Relaxed surfaces of ZnGeWO6 (P312)

Miller indices refer to the conventional cell with roughly a = 5.0 Å, c = 4.5 Å. A slab's termination, or an adsorbate's site, needn't be the most stable one. Unless it was free, the lattice is the bulk crystal's, which may come from another functional.

A (0001) slab (6 Ge, 36 O, 6 W and 6 Zn atoms), relaxed in r2SCAN:
54
Lattice="4.9779 0 0 0 8.622 0 0 0 28.1888" pbc="T T F"
Zn 0.059 0.021 8.191
O 4.413 4.251 8.473
O 1.55 6.039 8.461
O 4.027 7.076 8.477
O 1.907 0.01 8.557
O 4.111 1.603 8.595
O 1.564 2.593 8.562
W 0.04 5.681 9.416
Ge 0.04 2.892 9.576
Ge 2.485 7.186 9.629
W 2.471 1.521 9.754
O 3.385 5.853 10.531
O 3.436 2.853 10.639
O 0.781 4.3 10.577
O 0.895 7.087 10.602
O 3.241 8.607 10.621
O 0.877 1.506 10.719
Zn 2.513 4.468 11.82
Zn 0.014 8.461 11.868
O 4.093 1.531 13.039
O 1.586 2.771 13.05
O 4.279 4.294 13.051
O 1.621 5.863 13.081
O 4.062 7.059 13.073
O 1.784 8.577 13.063
W 2.484 1.424 14.055
Ge 4.97 2.862 14.059
W 0.005 5.735 14.134
Ge 2.497 7.173 14.13
O 0.868 1.552 15.108
O 3.405 2.748 15.116
O 0.704 4.266 15.126
O 3.374 5.842 15.15
O 0.903 7.082 15.139
O 3.188 8.605 15.138
Zn 2.475 4.15 16.321
Zn 4.954 0.157 16.369
O 1.612 5.817 17.47
O 4.031 7.164 17.55
O 1.594 2.776 17.587
O 4.226 4.296 17.568
O 1.708 8.611 17.612
O 4.082 1.542 17.657
W 0.018 5.832 18.435
Ge 0.004 2.875 18.56
Ge 2.449 7.203 18.613
W 2.449 1.37 18.773
O 0.582 4.321 19.632
O 3.356 5.914 19.593
O 0.925 6.904 19.627
O 0.939 1.728 19.728
O 3.439 2.765 19.712
O 3.054 8.562 19.716
Zn 2.43 4.332 19.998

A (0001) slab (3 Ge, 18 O, 3 W and 3 Zn atoms), relaxed in r2SCAN with the first 9 atoms held:
27
Lattice="4.9779 0 0 -2.4889 4.311 0 0 0 26.9801" pbc="T T F"
Zn 0 0 11.853
O -0.875 1.552 13.062
O 1.583 2.777 13.062
O -0.708 4.293 13.062
W 2.489 1.437 14.094
Ge 0 2.874 14.094
O 0.875 1.552 15.127
O -1.583 2.777 15.127
O 0.708 4.293 15.127
Zn 0 0 8.09
O 1.868 0.003 8.361
O 4.042 1.616 8.361
O 1.557 2.692 8.361
Ge 0 2.874 9.37
W 2.489 1.437 9.66
O 0.808 1.51 10.456
O -1.586 2.856 10.456
O 0.777 4.256 10.456
Zn 0 0 16.643
O 1.78 0.009 17.554
O 4.08 1.537 17.554
O 1.607 2.765 17.554
Ge 0 2.874 18.484
W 2.489 1.437 18.893
O 0.866 1.633 19.645
O -1.508 2.745 19.645
O 0.642 4.245 19.645

A (2-1-12) slab (7 Ge, 42 O, 7 W and 7 Zn atoms), relaxed in r2SCAN:
63
Lattice="6.699 0 0 0 8.622 0 0 0 27.4812" pbc="T T F"
O 6.352 5.962 6.922
O 6.145 0.09 7.552
W 6.562 6.955 8.274
O 1.621 7.235 8.316
O 4.027 1.373 8.938
Ge 5.797 0.989 9.007
O 3.983 4.406 9.044
O 4.566 7.062 8.967
Zn 3.02 8.28 9.016
O 6.074 2.658 9.558
O 6.417 5.658 9.794
W 4.259 3.028 10.132
O 6.458 8.533 10.163
Ge 4.589 5.847 10.288
O 2.408 2.842 10.627
Zn 1.16 4.566 10.613
O 2.662 5.964 10.667
O 2.447 0.033 10.91
O 4.686 4.345 11.44
O 4.444 1.686 11.64
O 4.579 7.057 11.763
Zn 5.99 0.033 12.046
Ge 2.678 1.504 12.029
W 2.718 7.202 12.153
O 0.786 1.585 12.36
O 0.808 7.032 12.399
O 0.596 4.353 12.514
O 2.83 0.071 13.343
O 2.694 2.828 13.398
O 2.712 5.814 13.457
W 0.801 2.852 13.741
Zn 4.15 4.276 13.741
Ge 0.801 5.756 13.741
O 5.589 5.814 14.024
O 5.471 0.071 14.138
O 5.607 2.828 14.083
O 1.006 4.353 14.967
O 0.816 1.585 15.121
O 0.794 7.032 15.082
W 5.583 7.202 15.329
Zn 2.311 0.033 15.435
Ge 5.623 1.504 15.453
O 3.722 7.057 15.718
O 3.857 1.686 15.842
O 3.615 4.345 16.041
O 5.854 0.033 16.571
O 5.639 5.964 16.814
O 5.893 2.842 16.854
Zn 0.442 4.566 16.868
Ge 3.712 5.847 17.193
W 4.042 3.028 17.349
O 1.843 8.533 17.319
O 1.884 5.658 17.687
O 2.227 2.658 17.923
O 4.318 4.406 18.437
Ge 2.504 0.989 18.474
O 4.274 1.373 18.543
O 3.735 7.062 18.514
Zn 5.281 8.28 18.465
W 1.739 6.955 19.207
O 6.68 7.235 19.165
O 2.156 0.09 19.929
O 1.949 5.962 20.559
